Relaxed crystal structures

Mn2SiB2 (Cmmm), relaxed in PBEsol:
{"group": "Cmmm", "cell": {"a": 2.91, "b": 10.601, "c": 2.703}, "sites": [["Mn", "4j", 0, 0.3666, 0.5], ["B", "4i", 0, 0.2064, 0], ["Si", "2a", 0, 0, 0]]}

MnB2 (P63/mmc), relaxed in PBEsol:
{"group": "P6_3/mmc", "cell": {"a": 2.752, "c": 6.896}, "sites": [["Mn", "2c", "1/3", "2/3", 0.25], ["B", "4f", "1/3", "2/3", 0.5528]]}

YMn2B2 (I4/mmm), relaxed in PBEsol:
{"group": "I4/mmm", "cell": {"a": 3.458, "c": 9.646}, "sites": [["Y", "2a", 0, 0, 0], ["Mn", "4d", 0, 0.5, 0.25], ["B", "4e", 0, 0, 0.3805]]}
